Relaxed structures from a DFT study of an adlayer of CH3O on Si-terminated TaSi2(10-12)

They can include metastable forms and reference structures, such as a clean host or a free molecule. Learned potentials proposed many of the starting structures, and made any amorphous part.

A slab (C14H42O14Si60Ta27), relaxed in rev-vdW-DF2 with the first 45 atoms held:
157
Lattice="14.3049 0 0 -4.6427 10.6756 0 0 0 25" pbc="T T F"
Si 10.787 1.638 6
Si 6.519 2.264 6.038
Si -0.298 5.197 6
Si 9.74 5.822 6.038
Si 2.923 8.755 6
Si -1.344 9.381 6.038
Si 13.721 0.529 6.488
Si 2.636 4.087 6.488
Si 5.857 7.646 6.488
Ta 8.317 0.564 6.88
Si 4.068 1.101 6.86
Ta 11.538 4.123 6.88
Si 7.289 4.66 6.86
Ta 0.454 7.681 6.88
Si 10.509 8.218 6.86
Ta 0.257 3.004 7.31
Ta 3.478 6.563 7.31
Ta 6.698 10.121 7.31
Ta 1.67 0.107 7.74
Ta 4.891 3.665 7.74
Ta 8.112 7.224 7.74
Si 9.069 3.049 7.759
Si -2.015 6.607 7.759
Si 1.205 10.166 7.759
Si 12.182 1.921 8.132
Si 1.098 5.48 8.132
Si 4.319 9.038 8.132
Si 6.761 2.045 8.581
Si 2.493 2.671 8.62
Si 9.981 5.604 8.581
Si 5.714 6.229 8.62
Si -1.103 9.162 8.581
Si 8.935 9.788 8.62
Si 9.695 0.936 9.069
Si -1.389 4.494 9.069
Si 1.831 8.053 9.069
Si 0.042 1.508 9.442
Si 3.263 5.067 9.442
Si 6.483 8.625 9.442
Ta 4.291 0.971 9.461
Ta 7.512 4.53 9.461
Ta 10.733 8.088 9.461
Ta 10.536 3.411 9.891
Ta -0.548 6.97 9.891
Ta 2.672 10.528 9.891
Si 5.036 3.441 10.346
Ta 0.865 4.084 10.306
Si 8.286 7.02 10.326
Ta 4.076 7.634 10.269
Si -2.798 10.552 10.293
Ta 11.959 0.532 10.376
Si 8.19 2.326 10.707
Si 11.394 5.878 10.702
Si 0.327 9.413 10.689
Si 1.689 6.646 11.108
Si 9.219 9.507 11.103
Si 5.91 5.999 11.222
Si 2.7 2.463 11.273
Si 12.772 3.078 11.28
Si 4.917 10.215 11.284
Si 5.649 1.408 11.725
Si -2.183 8.467 11.703
Si 8.846 4.948 11.75
Ta 0.262 1.362 11.999
Ta 3.473 4.968 11.97
Ta 6.663 8.489 11.998
Si 10.365 1.92 12.068
Si -0.779 5.502 12.116
Si 2.489 9.078 12.186
Ta 3.317 0.209 12.371
Ta 9.836 7.33 12.436
Ta 6.489 3.82 12.464
Ta 0.084 7.978 12.828
Ta 7.912 0.876 12.85
Si 1.155 4.186 12.902
Ta 11.166 4.471 12.869
Si 4.231 7.522 12.871
Si 7.977 10.589 12.969
Si -3.763 9.776 13.222
Si 7.468 6.477 13.291
Si 8.845 3.169 13.433
Si 0.931 10.324 13.615
Si 2.101 6.516 13.701
Si 3.943 3.195 13.806
Si -2.165 6.888 13.77
O 3.373 1.538 14.138
Si -0.274 2.717 14.11
O 6.708 5.227 14.23
Si 5.809 9.362 14.214
O 8.844 6.768 14.397
O 12.541 3.503 14.549
O 4.548 10.544 14.51
O 6.574 0.701 14.639
O 7.185 10.643 14.618
O 9.785 3.948 14.671
O 0.563 9.222 14.928
H 5.863 2.586 15.108
H 1.978 0.563 15.297
H 4.98 5.729 15.273
H 8.299 8.576 15.263
C 2.999 0.957 15.402
O 3.681 3.768 15.359
O 2.376 6.287 15.364
C 6.035 5.494 15.465
O -2.48 6.977 15.455
C 8.836 7.659 15.519
H 3.678 0.123 15.629
H 9.434 1.621 15.602
C 6.216 1.669 15.613
O 0.469 2.432 15.583
H 13.549 0.263 15.719
O 5.916 8.657 15.738
H 2.454 8.867 15.749
C 9.249 0.551 15.779
H 9.877 7.886 15.767
C 12.46 0.31 15.859
C 12.406 4.029 15.89
H 11.823 4.949 15.851
H 0.353 6.112 15.869
C 9.344 4.367 15.969
H 8.256 4.491 15.976
H 1.328 4.618 15.998
H 6.529 6.337 15.96
H -1.217 8.562 15.96
H 6.109 4.601 16.098
C 1.346 5.709 16.146
H 4.13 7.602 16.078
C 1.414 9.017 16.061
H 12.151 1.32 16.157
H 3.026 1.712 16.189
H 7.099 1.937 16.212
H 9.821 5.32 16.222
H 8.298 0.409 16.301
H 5.432 1.275 16.276
H -0.916 4.271 16.307
H 10.051 0.144 16.403
H 8.339 7.177 16.379
C -1.905 7.842 16.421
H 11.905 3.287 16.531
H 1.067 8.136 16.612
C 4.888 8.201 16.606
H 7.51 10.253 16.619
H 9.629 3.602 16.713
C 3.845 3.812 16.744
H 1.353 9.894 16.727
H -2.709 8.397 16.942
C 0.367 2.224 16.967
H 4.719 3.23 17.093
H 3.977 4.86 17.067
H 4.386 9.042 17.115
H 0.956 1.333 17.249
H 1.539 5.931 17.212
H -1.361 7.249 17.18
H -0.665 2.071 17.316
H 2.953 3.42 17.262
H 5.353 7.573 17.384
H 0.777 3.092 17.515

A slab (C18H54O18Si60Ta27), relaxed in rev-vdW-DF2 with the first 45 atoms held:
177
Lattice="14.3049 0 0 -4.6427 10.6756 0 0 0 25" pbc="T T F"
Si 10.787 1.638 6
Si 6.519 2.264 6.038
Si -0.298 5.197 6
Si 9.74 5.822 6.038
Si 2.923 8.755 6
Si -1.344 9.381 6.038
Si 13.721 0.529 6.488
Si 2.636 4.087 6.488
Si 5.857 7.646 6.488
Ta 8.317 0.564 6.88
Si 4.068 1.101 6.86
Ta 11.538 4.123 6.88
Si 7.289 4.66 6.86
Ta 0.454 7.681 6.88
Si 10.509 8.218 6.86
Ta 0.257 3.004 7.31
Ta 3.478 6.563 7.31
Ta 6.698 10.121 7.31
Ta 1.67 0.107 7.74
Ta 4.891 3.665 7.74
Ta 8.112 7.224 7.74
Si 9.069 3.049 7.759
Si -2.015 6.607 7.759
Si 1.205 10.166 7.759
Si 12.182 1.921 8.132
Si 1.098 5.48 8.132
Si 4.319 9.038 8.132
Si 6.761 2.045 8.581
Si 2.493 2.671 8.62
Si 9.981 5.604 8.581
Si 5.714 6.229 8.62
Si -1.103 9.162 8.581
Si 8.935 9.788 8.62
Si 9.695 0.936 9.069
Si -1.389 4.494 9.069
Si 1.831 8.053 9.069
Si 0.042 1.508 9.442
Si 3.263 5.067 9.442
Si 6.483 8.625 9.442
Ta 4.291 0.971 9.461
Ta 7.512 4.53 9.461
Ta 10.733 8.088 9.461
Ta 10.536 3.411 9.891
Ta -0.548 6.97 9.891
Ta 2.672 10.528 9.891
Ta 4.059 7.628 10.238
Ta 11.939 0.501 10.253
Ta 0.863 4.063 10.264
Si -2.788 10.576 10.335
Si 5.091 3.43 10.398
Si 8.263 6.995 10.359
Si 8.203 2.296 10.722
Si 11.408 5.859 10.714
Si 0.322 9.437 10.72
Si 2.734 2.451 11.197
Si 12.759 3.091 11.23
Si 5.886 6.005 11.214
Si 1.705 6.661 11.239
Si 4.913 10.205 11.229
Si 9.1 9.563 11.305
Si 8.968 4.909 11.614
Si 5.741 1.356 11.735
Si -2.197 8.493 11.719
Ta 0.28 1.414 11.948
Ta 3.453 4.931 12.021
Ta 6.68 8.463 11.993
Si 10.328 1.956 12.097
Si -0.816 5.539 12.186
Si 2.425 9.121 12.192
Ta 3.386 0.249 12.41
Ta 6.734 3.81 12.406
Ta 9.765 7.335 12.421
Si 12.216 0.597 12.782
Si 0.993 4.043 12.806
Si 4.327 7.65 12.758
Ta 11.145 4.38 12.919
Ta 0.027 7.98 12.852
Ta 8.022 0.928 12.963
Si -3.69 9.991 13.269
Si -2.382 6.839 13.712
Si 3.149 3.451 13.986
O 6.829 5.346 13.982
Si 7.091 7.084 14.033
O 3.281 1.709 14.144
Si -0.296 2.571 14.082
Si 2.868 6.389 14.061
Si 6.303 9.81 14.114
Si 0.834 10.102 14.055
Si 8.95 3.528 14.182
H 5.529 3.818 14.373
O 1.219 6.838 14.422
O 8.78 7.116 14.393
O 4.625 10.121 14.436
O 12.445 3.225 14.47
O 6.655 0.604 14.625
O -1.399 7.84 14.712
O 8.867 1.909 14.846
H 11.037 1.778 14.852
H 5.244 2.063 14.925
C 5.963 4.704 14.893
H -0.301 5.503 14.89
O 11.456 5.653 14.904
O -3.941 9.586 14.893
H 2.994 9.001 15.038
H 2.555 0.072 15.107
H 5.109 5.338 15.143
C 2.984 1.038 15.378
C 6.143 1.675 15.412
C 11.736 2.398 15.41
C 0.557 5.976 15.376
C 3.981 9.289 15.414
H 6.897 2.454 15.453
O 6.378 7.345 15.547
O 0.328 2.371 15.616
O 2.899 3.758 15.626
O 3.459 6.398 15.649
H 4.573 8.385 15.571
O 7.049 10.038 15.599
O 8.79 4.319 15.725
H 1.251 5.191 15.697
H 10.244 7.567 15.736
O 0.693 9.445 15.653
H 6.5 4.37 15.782
C 9.22 7.217 15.752
H 2.259 1.619 15.945
H 12.427 1.737 15.946
H 13.768 0.185 15.961
H 3.899 0.878 15.959
C -1.631 8.321 16.039
H 11.208 3.041 16.116
H -1.497 9.398 16.083
C -4.318 10.205 16.102
H 9.81 0.657 16.179
C 9.109 1.484 16.18
H 9.156 6.239 16.225
H 0.236 6.563 16.243
H -1.649 4.694 16.32
C 11.773 5.34 16.253
H 8.596 7.959 16.255
H 5.912 1.337 16.43
H -2.65 8.088 16.353
H 3.849 9.828 16.363
H 1.148 0.107 16.544
H 2.085 7.632 16.604
H 8.174 1.17 16.669
H 10.907 4.831 16.695
H -0.923 7.859 16.741
H 9.548 2.293 16.763
H 4.438 2.872 16.752
C 3.658 3.646 16.808
H -2.341 6.248 16.833
C 2.857 6.887 16.828
H 9.72 9.42 16.827
C 0.187 2.875 16.92
C 6.277 6.93 16.887
H 0.672 3.858 17.031
H 4.14 4.606 17.047
H 5.865 5.916 16.99
C 0.938 9.776 16.993
C 6.839 9.977 16.985
C 8.364 4.163 17.06
H -0.867 2.967 17.232
H 7.609 3.369 17.207
H 1.953 10.177 17.159
H 5.814 9.69 17.261
H 11.691 0.292 17.435
H 7.93 5.103 17.429
H 2.397 6.066 17.41
H 7.245 6.969 17.41
H 5.593 7.612 17.414
H 7.531 9.255 17.447
H 0.205 10.511 17.388
H 3.624 7.358 17.463
H 0.68 2.172 17.617
H 2.985 3.376 17.641
H 0.834 8.872 17.62
H 9.217 3.926 17.729

A slab (C18H54O18Si60Ta27), relaxed in rev-vdW-DF2 with the first 45 atoms held:
177
Lattice="14.3049 0 0 -4.6427 10.6756 0 0 0 25" pbc="T T F"
Si 10.787 1.638 6
Si 6.519 2.264 6.038
Si -0.298 5.197 6
Si 9.74 5.822 6.038
Si 2.923 8.755 6
Si -1.344 9.381 6.038
Si 13.721 0.529 6.488
Si 2.636 4.087 6.488
Si 5.857 7.646 6.488
Ta 8.317 0.564 6.88
Si 4.068 1.101 6.86
Ta 11.538 4.123 6.88
Si 7.289 4.66 6.86
Ta 0.454 7.681 6.88
Si 10.509 8.218 6.86
Ta 0.257 3.004 7.31
Ta 3.478 6.563 7.31
Ta 6.698 10.121 7.31
Ta 1.67 0.107 7.74
Ta 4.891 3.665 7.74
Ta 8.112 7.224 7.74
Si 9.069 3.049 7.759
Si -2.015 6.607 7.759
Si 1.205 10.166 7.759
Si 12.182 1.921 8.132
Si 1.098 5.48 8.132
Si 4.319 9.038 8.132
Si 6.761 2.045 8.581
Si 2.493 2.671 8.62
Si 9.981 5.604 8.581
Si 5.714 6.229 8.62
Si -1.103 9.162 8.581
Si 8.935 9.788 8.62
Si 9.695 0.936 9.069
Si -1.389 4.494 9.069
Si 1.831 8.053 9.069
Si 0.042 1.508 9.442
Si 3.263 5.067 9.442
Si 6.483 8.625 9.442
Ta 4.291 0.971 9.461
Ta 7.512 4.53 9.461
Ta 10.733 8.088 9.461
Ta 10.536 3.411 9.891
Ta -0.548 6.97 9.891
Ta 2.672 10.528 9.891
Ta 0.841 4.066 10.246
Ta 11.955 0.536 10.299
Ta 4.056 7.637 10.258
Si -2.79 10.592 10.325
Si 5.071 3.424 10.414
Si 8.259 7.005 10.351
Si 8.207 2.294 10.69
Si 11.421 5.872 10.693
Si 0.33 9.433 10.723
Si 12.761 3.094 11.12
Si 2.716 2.45 11.224
Si 5.837 5.985 11.241
Si 4.922 10.211 11.235
Si 1.716 6.611 11.275
Si 9.084 9.562 11.269
Si 8.984 4.935 11.554
Si 5.74 1.347 11.725
Si -2.176 8.483 11.7
Ta 0.267 1.45 11.946
Ta 6.67 8.451 11.988
Si 10.332 1.958 12.075
Ta 3.403 4.821 12.155
Si -0.764 5.532 12.207
Si 2.424 9.111 12.187
Ta 3.383 0.251 12.415
Ta 6.783 3.795 12.37
Ta 9.768 7.35 12.403
Si 0.982 3.918 12.823
Ta 11.145 4.418 12.837
Si 4.318 7.585 12.802
Si 12.232 0.64 12.872
Ta 8.03 0.986 12.949
Ta 0.041 7.998 12.871
Si -3.663 9.949 13.125
Si -2.361 6.824 13.678
Si -1.169 2.932 13.756
O 7.044 5.343 13.911
Si 7.155 7.102 14.019
Si 8.981 3.608 14.125
H 5.714 3.73 14.123
Si 2.86 6.291 14.13
Si 6.27 9.777 14.097
Si 0.915 10.18 14.05
O 3.23 1.571 14.196
O 8.834 7.215 14.408
O 4.603 10.178 14.382
Si 3.238 3.336 14.452
O 1.282 6.946 14.467
O 6.639 0.763 14.593
C 6.107 4.636 14.689
O -1.475 7.892 14.698
O -3.95 9.614 14.745
O 8.986 1.994 14.757
O 11.616 5.53 14.812
H 5.224 5.238 14.895
H 10.949 1.38 14.972
H -0.222 5.654 15.084
H 2.983 9.148 15.143
H -1.83 10.47 15.147
H 0.45 0.924 15.324
C 3.106 0.814 15.41
O -0.917 2.862 15.428
O 1.82 3.504 15.38
C 4 9.423 15.437
C 0.576 6.263 15.525
O 6.388 7.247 15.521
C 10.101 1.704 15.582
H 6.578 4.259 15.594
H 4.575 8.504 15.603
O 0.794 9.474 15.634
O 6.947 9.874 15.631
H 6.828 2.467 15.704
O 4.374 3.173 15.72
O 8.762 4.327 15.715
O 3.442 6.138 15.722
H 10.386 7.488 15.702
C -4.396 10.576 15.676
C 9.326 7.277 15.755
H 8.833 10.458 15.813
C 6.663 1.406 15.867
H 4.055 0.799 15.953
H 2.339 1.257 16.047
H 1.261 5.604 16.045
H 10.408 2.608 16.113
C -1.745 8.237 16.066
H -2.736 8.689 16.138
C 11.723 5.138 16.168
H 9.162 6.313 16.238
H 0.183 7.006 16.22
H 9.821 0.944 16.32
H 11.255 4.157 16.264
H 8.822 8.094 16.285
H 5.707 1.273 16.368
H 12.344 1.335 16.387
H -1.005 8.965 16.376
H 3.972 10.012 16.37
H 7.473 1 16.487
H -1.532 5.057 16.489
C 12.981 2.198 16.599
H 7.347 5.768 16.621
H 2.417 7.706 16.644
H -3.882 10.413 16.645
C 6.585 6.537 16.734
H -1.685 7.356 16.716
C 1.592 3.533 16.772
H 11.187 5.845 16.819
H 0.547 3.823 16.939
C 3.123 6.903 16.873
C 8.657 3.814 17.025
H 5.642 6.059 17.035
C 0.996 9.617 17.023
C 6.682 9.708 16.999
H 8.503 2.728 17.067
C 4.559 3.468 17.074
H -0.444 1.839 17.159
H 5.872 8.996 17.198
H 1.748 2.55 17.252
H 12.435 2.889 17.267
H 5.633 3.383 17.324
H 2.237 4.258 17.286
H 4.245 4.49 17.332
H 4.037 7.345 17.3
H 2.035 9.872 17.284
H 6.909 7.219 17.535
H 0.752 8.663 17.523
H 7.597 9.343 17.498
H 0.337 10.389 17.467
H 6.418 10.671 17.474
H 9.569 4.05 17.609
H 7.807 4.278 17.562
H 2.669 6.258 17.647
H 4.017 2.756 17.727

A slab (C18H54O18Si60Ta27), relaxed in rev-vdW-DF2 with the first 45 atoms held:
177
Lattice="14.3049 0 0 -4.6427 10.6756 0 0 0 25" pbc="T T F"
Si 10.787 1.638 6
Si 6.519 2.264 6.038
Si -0.298 5.197 6
Si 9.74 5.822 6.038
Si 2.923 8.755 6
Si -1.344 9.381 6.038
Si 13.721 0.529 6.488
Si 2.636 4.087 6.488
Si 5.857 7.646 6.488
Ta 8.317 0.564 6.88
Si 4.068 1.101 6.86
Ta 11.538 4.123 6.88
Si 7.289 4.66 6.86
Ta 0.454 7.681 6.88
Si 10.509 8.218 6.86
Ta 0.257 3.004 7.31
Ta 3.478 6.563 7.31
Ta 6.698 10.121 7.31
Ta 1.67 0.107 7.74
Ta 4.891 3.665 7.74
Ta 8.112 7.224 7.74
Si 9.069 3.049 7.759
Si -2.015 6.607 7.759
Si 1.205 10.166 7.759
Si 12.182 1.921 8.132
Si 1.098 5.48 8.132
Si 4.319 9.038 8.132
Si 6.761 2.045 8.581
Si 2.493 2.671 8.62
Si 9.981 5.604 8.581
Si 5.714 6.229 8.62
Si -1.103 9.162 8.581
Si 8.935 9.788 8.62
Si 9.695 0.936 9.069
Si -1.389 4.494 9.069
Si 1.831 8.053 9.069
Si 0.042 1.508 9.442
Si 3.263 5.067 9.442
Si 6.483 8.625 9.442
Ta 4.291 0.971 9.461
Ta 7.512 4.53 9.461
Ta 10.733 8.088 9.461
Ta 10.536 3.411 9.891
Ta -0.548 6.97 9.891
Ta 2.672 10.528 9.891
Ta 4.059 7.628 10.238
Ta 11.939 0.501 10.253
Ta 0.862 4.063 10.264
Si -2.788 10.576 10.335
Si 5.091 3.429 10.397
Si 8.263 6.995 10.359
Si 8.203 2.297 10.722
Si 11.408 5.859 10.715
Si 0.322 9.437 10.72
Si 2.734 2.451 11.197
Si 12.759 3.091 11.231
Si 5.887 6.005 11.213
Si 1.705 6.661 11.239
Si 4.913 10.204 11.229
Si 9.1 9.564 11.305
Si 8.967 4.909 11.614
Si 5.742 1.356 11.734
Si -2.197 8.493 11.719
Ta 0.28 1.415 11.948
Ta 3.453 4.931 12.021
Ta 6.679 8.463 11.993
Si 10.328 1.956 12.097
Si -0.817 5.539 12.186
Si 2.425 9.121 12.191
Ta 3.387 0.249 12.41
Ta 6.733 3.809 12.406
Ta 9.763 7.335 12.42
Si 12.216 0.598 12.782
Si 0.995 4.045 12.804
Si 4.326 7.65 12.758
Ta 11.144 4.38 12.92
Ta 0.027 7.979 12.852
Ta 8.023 0.927 12.962
Si -3.689 9.991 13.269
Si -2.384 6.84 13.711
Si 3.152 3.45 13.985
O 6.823 5.344 13.983
Si 7.087 7.081 14.033
O 3.283 1.708 14.144
Si -0.294 2.575 14.082
Si 2.866 6.389 14.061
Si 6.307 9.81 14.116
Si 0.833 10.101 14.055
Si 8.949 3.528 14.183
H 5.528 3.816 14.382
O 1.217 6.835 14.422
O 8.777 7.112 14.392
O 4.628 10.122 14.438
O 12.447 3.226 14.474
O 6.658 0.6 14.624
O -1.4 7.838 14.712
O 8.868 1.909 14.846
H 11.03 1.786 14.853
H 5.246 2.057 14.923
C 5.959 4.703 14.899
H -0.305 5.502 14.889
O 11.449 5.654 14.901
O -3.94 9.585 14.892
H 2.996 9.004 15.037
H 2.579 0.064 15.109
H 5.105 5.336 15.15
C 2.984 1.04 15.379
C 6.145 1.671 15.41
C 11.744 2.39 15.411
H 6.898 2.452 15.45
C 0.555 5.972 15.375
C 3.983 9.291 15.415
O 6.374 7.343 15.546
O 0.332 2.378 15.615
O 2.904 3.756 15.624
H 4.573 8.386 15.573
O 7.056 10.033 15.599
O 8.787 4.319 15.725
H 1.248 5.185 15.694
O 3.455 6.398 15.651
H 10.239 7.569 15.736
O 0.688 9.449 15.654
H 6.5 4.373 15.788
C 9.215 7.218 15.752
H 2.239 1.611 15.93
H 12.436 1.713 15.925
H 13.783 0.199 15.96
H 3.893 0.903 15.974
C -1.633 8.314 16.04
H 11.233 3.024 16.138
H -1.493 9.389 16.091
C -4.313 10.204 16.102
H 9.811 0.659 16.18
C 9.111 1.486 16.181
H 9.151 6.241 16.227
H 0.236 6.558 16.244
H -1.647 4.719 16.326
C 11.758 5.339 16.252
H 8.589 7.961 16.252
H 5.915 1.333 16.428
H -2.654 8.086 16.35
H 3.849 9.83 16.363
H 1.16 0.092 16.55
H 2.082 7.639 16.599
H 8.176 1.173 16.67
H 4.482 2.911 16.729
H 10.901 4.802 16.678
H -0.93 7.843 16.742
H 9.549 2.296 16.762
C 3.661 3.639 16.808
H -2.392 6.248 16.841
C 2.85 6.893 16.827
H 9.71 9.421 16.823
C 0.181 2.878 16.92
C 6.271 6.933 16.887
H 0.694 3.845 17.045
H 5.854 5.921 16.992
C 0.932 9.777 16.994
C 6.843 9.98 16.985
C 8.36 4.163 17.059
H 4.092 4.614 17.082
H -0.875 3.002 17.213
H 7.609 3.366 17.207
H 1.95 10.173 17.162
H 5.817 9.697 17.261
H 11.698 0.295 17.432
H 7.922 5.102 17.427
H 2.386 6.075 17.41
H 7.24 6.967 17.41
H 5.59 7.619 17.413
H 0.203 10.516 17.389
H 3.617 7.363 17.463
H 7.531 9.257 17.452
H 0.639 2.156 17.621
H 3 3.304 17.627
H 0.824 8.873 17.621
H 9.213 3.931 17.73

A slab (C18H54O18Si60Ta27), relaxed in rev-vdW-DF2 with the first 45 atoms held:
177
Lattice="14.3049 0 0 -4.6427 10.6756 0 0 0 25" pbc="T T F"
Si 10.787 1.638 6
Si 6.519 2.264 6.038
Si -0.298 5.197 6
Si 9.74 5.822 6.038
Si 2.923 8.755 6
Si -1.344 9.381 6.038
Si 13.721 0.529 6.488
Si 2.636 4.087 6.488
Si 5.857 7.646 6.488
Ta 8.317 0.564 6.88
Si 4.068 1.101 6.86
Ta 11.538 4.123 6.88
Si 7.289 4.66 6.86
Ta 0.454 7.681 6.88
Si 10.509 8.218 6.86
Ta 0.257 3.004 7.31
Ta 3.478 6.563 7.31
Ta 6.698 10.121 7.31
Ta 1.67 0.107 7.74
Ta 4.891 3.665 7.74
Ta 8.112 7.224 7.74
Si 9.069 3.049 7.759
Si -2.015 6.607 7.759
Si 1.205 10.166 7.759
Si 12.182 1.921 8.132
Si 1.098 5.48 8.132
Si 4.319 9.038 8.132
Si 6.761 2.045 8.581
Si 2.493 2.671 8.62
Si 9.981 5.604 8.581
Si 5.714 6.229 8.62
Si -1.103 9.162 8.581
Si 8.935 9.788 8.62
Si 9.695 0.936 9.069
Si -1.389 4.494 9.069
Si 1.831 8.053 9.069
Si 0.042 1.508 9.442
Si 3.263 5.067 9.442
Si 6.483 8.625 9.442
Ta 4.291 0.971 9.461
Ta 7.512 4.53 9.461
Ta 10.733 8.088 9.461
Ta 10.536 3.411 9.891
Ta -0.548 6.97 9.891
Ta 2.672 10.528 9.891
Ta 11.944 0.493 10.245
Ta 0.85 4.058 10.249
Si 8.272 7.01 10.343
Ta 4.087 7.632 10.259
Si 5.069 3.404 10.366
Si -2.819 10.554 10.361
Si 8.206 2.295 10.735
Si 11.409 5.907 10.723
Si 0.316 9.459 10.691
Si 2.714 2.454 11.194
Si 12.797 3.045 11.245
Si 5.897 5.974 11.196
Si 1.758 6.641 11.206
Si 9.162 9.544 11.216
Si 4.895 10.236 11.233
Si 5.72 1.316 11.697
Si 8.886 4.929 11.725
Si -2.215 8.517 11.703
Ta 3.501 4.917 12.045
Ta 6.653 8.537 12.021
Ta 0.243 1.322 12.063
Si -0.751 5.48 12.059
Si 10.386 1.916 12.159
Si 2.416 9.149 12.175
Ta 3.359 0.252 12.402
Ta 6.622 3.78 12.403
Ta 9.745 7.343 12.47
Ta 0.093 7.954 12.738
Si 12.112 0.298 12.786
Si 1.141 4.074 12.754
Ta 11.168 4.449 12.788
Si 4.279 7.727 12.8
Ta 8.006 0.883 12.953
Si 7.347 6.374 13.111
Si 3.442 3.412 14.005
Si 8.932 3.534 13.978
Si -2.046 7.665 14.002
O 3.266 1.665 14.105
Si -0.26 2.847 14.081
O 6.527 5.202 14.089
Si 2.881 6.396 14.117
Si 0.606 10.06 14.098
Si 9.725 10.45 14.06
O 9.474 8.692 14.191
O 11.243 6.188 14.295
H 5.697 2.542 14.353
O 12.434 3.465 14.424
O 1.212 6.864 14.371
O 6.463 0.624 14.511
Si 5.957 9.193 14.499
O 4.353 9.955 14.557
H -0.358 5.572 14.742
O 8.739 1.988 14.806
H 10.996 2.023 14.817
H 2.59 8.974 15.044
C 5.983 1.794 15.136
H -2.086 10.665 15.086
H 8.75 7.06 15.226
C 2.733 1.054 15.297
C 11.819 2.522 15.329
C 0.485 6.021 15.281
O 8.813 4.563 15.377
C 6.131 5.098 15.448
C 9.004 8.111 15.427
O -2.51 8.515 15.405
H 5.091 5.418 15.545
O 5.856 7.852 15.55
C 3.469 9.412 15.54
O 6.752 10.302 15.539
H 1.808 1.565 15.567
H 12.544 1.752 15.621
O 3.178 3.7 15.619
H 1.136 5.216 15.645
O 14.126 0.126 15.675
H 5.108 1.572 15.748
O 0.332 2.886 15.668
C 11.277 5.788 15.697
O 0.27 9.704 15.744
H 6.763 2.236 15.755
H 6.246 4.062 15.775
H 11.003 4.742 15.75
O 3.328 6.39 15.75
H 8.123 8.654 15.763
H 9.523 0.66 16.137
H 3.451 1.12 16.123
H 6.774 5.726 16.056
H -2.013 5.931 16.086
H 0.125 6.628 16.123
H 3.965 8.614 16.082
C 9.027 1.622 16.151
H 11.483 3.052 16.233
H 9.798 8.164 16.174
H 3.145 10.19 16.234
H 10.569 6.379 16.279
H 9.681 2.356 16.624
H -0.856 4.287 16.678
H 1.931 7.616 16.714
C -1.998 8.435 16.72
H 8.102 1.557 16.753
C 8.714 4.543 16.776
H -1.032 7.916 16.773
C -0.141 3.467 16.857
C 3.633 3.552 16.934
C 2.652 6.809 16.916
C 6.834 10.456 16.939
C 0.323 0.038 16.978
H 6.207 0.09 17.019
H 4.551 2.947 17.012
C 5.897 7.688 16.951
C 0.663 10.134 17.021
H 1.373 0.359 17.053
H 8.483 5.562 17.141
H -1.852 9.447 17.117
H 11.839 0.795 17.166
H 7.923 3.872 17.155
H 5.439 6.722 17.207
H 9.665 4.244 17.262
H 6.937 7.677 17.329
H 0.713 3.873 17.426
H 3.853 4.542 17.366
H 2.108 5.971 17.387
H -2.718 7.912 17.379
H 7.543 9.747 17.393
H 9.915 9.69 17.382
H 4.497 0.037 17.512
H -0.647 2.718 17.493
H 2.854 3.063 17.547
H 5.347 8.464 17.503
H 5.865 10.34 17.454
H -0.267 0.697 17.633
H 3.39 7.179 17.646
H 0.868 9.258 17.663
